Relaxed structures: Fm-3m Al(110) on P21/c Ba3As14(010)

6 cells of Al(110) on 1 of Ba3As14(010), with [1-1-1] along [100]; the film is strained by +3.3% and −0.2% in the plane and −0.9% along its normal. The learned potential PET-MAD placed the film on the substrate, for up to three pairs of terminations. DFT then relaxed up to 6 Å on each side of the interface, with the rest of the substrate held and the rest of the film rigid, and the same atoms of each slab alone.

The interface (Al54As56Ba12), relaxed in r2SCAN+rVV10:
122
Lattice="6.8782 0 0 -0.0321 10.0673 0 0 0 53.76" pbc="T T F"
As 1.077 8.619 6.79
As 2.746 7.128 7.738
As 1.454 5.113 8.17
As 6.264 8.39 8.413
Ba 1.793 0.874 8.946
As 6.52 6.113 9.335
As 2.905 8.13 9.984
As 0.6 8.009 10.637
As 6.079 1.896 10.685
Ba 3.466 5.042 10.812
As 3.862 1.777 11.527
As 0.4 3.762 11.811
As 0.667 1.395 12.664
Ba 4.742 8.783 12.845
As 5.676 4.774 13.263
As 4.279 2.815 13.7
As 2.549 6.353 13.745
As 6.004 1.319 14.515
As 0.823 7.849 14.559
As 2.221 9.808 14.996
Ba 1.319 3.749 15.414
As 4.092 6.428 15.596
As 3.797 8.79 16.472
As 0.427 6.801 16.733
As 4.18 3.163 17.501
Ba 0 0 17.55
As 2.666 6.904 17.599
As 6.419 3.266 18.367
As 3.049 1.278 18.628
As 2.754 3.639 19.504
Ba 5.527 6.318 19.686
As 4.625 0.26 20.104
As 6.023 2.218 20.541
As 0.842 8.748 20.585
As 4.297 3.714 21.355
As 2.567 7.252 21.4
As 1.17 5.293 21.837
Ba 2.104 1.285 22.255
As 6.177 8.673 22.437
As 6.472 6.311 23.312
As 2.964 8.3 23.573
As 6.121 1.871 24.341
Ba 3.423 5.034 24.391
As 0.725 8.197 24.44
As 3.882 1.768 25.208
As 0.374 3.756 25.469
As 0.669 1.394 26.345
Ba 4.742 8.783 26.527
As 5.676 4.774 26.944
As 4.279 2.815 27.381
As 2.549 6.353 27.426
As 6.004 1.319 28.196
As 0.823 7.849 28.241
As 2.221 9.808 28.678
Ba 1.335 3.727 29.076
As 4.085 6.454 29.289
As 3.799 8.812 30.153
As 0.407 6.829 30.417
As 4.323 3.103 30.831
Ba 0.013 0.044 31.237
As 2.635 6.95 31.274
As 6.551 3.26 31.901
As 3.047 1.458 32.093
As 2.55 3.813 32.364
Ba 5.296 5.976 33.102
As 4.554 0.474 33.87
As 6.478 2.028 34.067
As 3.293 4.033 35.015
Al 3.309 1.625 35.805
Al 0.944 0.266 35.936
Al 5.742 3.597 35.942
Al 5.548 8.692 35.896
Al 1.072 5.24 35.976
Al 3.293 7.047 35.963
Al 0.987 7.801 37.243
Al 5.601 1.093 37.345
Al 5.622 6.181 37.28
Al 1.073 2.74 37.369
Al 3.252 9.438 37.354
Al 3.37 4.505 37.524
Al 1.017 0.241 38.729
Al 3.326 1.939 38.706
Al 5.641 3.62 38.733
Al 1.032 5.316 38.721
Al 3.316 6.992 38.725
Al 5.591 8.647 38.702
Al 5.63 1.115 40.089
Al 1.041 2.778 40.125
Al 5.596 6.151 40.106
Al 1.01 7.802 40.058
Al 3.321 9.51 40.082
Al 3.32 4.475 40.178
Al 1.048 0.278 41.502
Al 3.335 1.956 41.502
Al 5.623 3.634 41.502
Al 1.032 5.311 41.502
Al 3.319 6.989 41.502
Al 5.606 8.667 41.502
Al 5.63 1.115 42.926
Al 1.039 2.793 42.926
Al 3.326 4.471 42.926
Al 5.614 6.149 42.926
Al 1.023 7.827 42.926
Al 3.31 9.505 42.926
Al 1.048 0.275 44.273
Al 3.335 1.953 44.273
Al 5.622 3.631 44.273
Al 1.032 5.309 44.273
Al 3.319 6.987 44.273
Al 5.606 8.665 44.273
Al 5.624 1.11 45.742
Al 1.033 2.788 45.742
Al 3.321 4.465 45.742
Al 5.608 6.143 45.742
Al 1.017 7.821 45.742
Al 3.305 9.499 45.742
Al 1.042 0.27 47.018
Al 3.329 1.948 47.018
Al 5.617 3.626 47.018
Al 1.026 5.304 47.018
Al 3.313 6.982 47.018
Al 5.601 8.659 47.018

The strained slab of Fm-3m Al(110) alone (Al54), relaxed in r2SCAN+rVV10:
54
Lattice="6.8782 0 0 -0.0321 10.0673 0 0 0 25.6" pbc="T T F"
Al 1.019 0.323 7.266
Al 3.306 2.001 7.266
Al 5.594 3.679 7.266
Al 1.003 5.357 7.266
Al 3.29 7.035 7.266
Al 5.578 8.712 7.266
Al 5.602 1.162 8.597
Al 1.011 2.84 8.597
Al 3.298 4.518 8.597
Al 5.586 6.196 8.597
Al 0.995 7.874 8.597
Al 3.282 9.552 8.597
Al 1.02 0.324 10.014
Al 3.307 2.002 10.014
Al 5.594 3.68 10.014
Al 1.004 5.358 10.014
Al 3.291 7.036 10.014
Al 5.578 8.714 10.014
Al 5.603 1.164 11.361
Al 1.012 2.842 11.361
Al 3.299 4.519 11.361
Al 5.587 6.197 11.361
Al 0.996 7.875 11.361
Al 3.283 9.553 11.361
Al 1.021 0.326 12.794
Al 3.308 2.004 12.794
Al 5.596 3.682 12.794
Al 1.005 5.36 12.794
Al 3.292 7.038 12.794
Al 5.58 8.716 12.794
Al 5.603 1.163 14.217
Al 1.012 2.841 14.217
Al 3.299 4.519 14.217
Al 5.587 6.197 14.217
Al 0.996 7.875 14.217
Al 3.283 9.553 14.217
Al 1.021 0.324 15.564
Al 3.308 2.002 15.564
Al 5.596 3.679 15.564
Al 1.005 5.357 15.564
Al 3.292 7.035 15.564
Al 5.58 8.713 15.564
Al 5.597 1.158 17.034
Al 1.006 2.836 17.034
Al 3.294 4.514 17.034
Al 5.581 6.192 17.034
Al 0.99 7.87 17.034
Al 3.278 9.547 17.034
Al 1.015 0.319 18.309
Al 3.303 1.996 18.309
Al 5.59 3.674 18.309
Al 0.999 5.352 18.309
Al 3.287 7.03 18.309
Al 5.574 8.708 18.309
